Relaxed surfaces of As5Al3CdPb (R3m)

Miller indices refer to the conventional cell with roughly a = 4.1 Å, c = 47.9 Å. A slab's termination, or an adsorbate's site, needn't be the most stable one. Unless it was free, the lattice is the bulk crystal's, which may come from another functional.

A (0001) slab (3 Al, 5 As, 1 Cd and 1 Pb atoms), relaxed in r2SCAN with the first 3 atoms held:
10
Lattice="4.1847 0 0 -2.0924 3.6241 0 0 0 28.1445" pbc="T T F"
As 0 2.416 11.756
As 0 2.416 14.231
Al 0 0 14.986
Pb 0 0 7.218
As 2.092 1.208 8.6
Al 2.092 1.208 10.991
As 0 0 17.362
Cd 2.092 1.208 18.133
Al 0 0 20.221
As 2.092 1.208 20.93
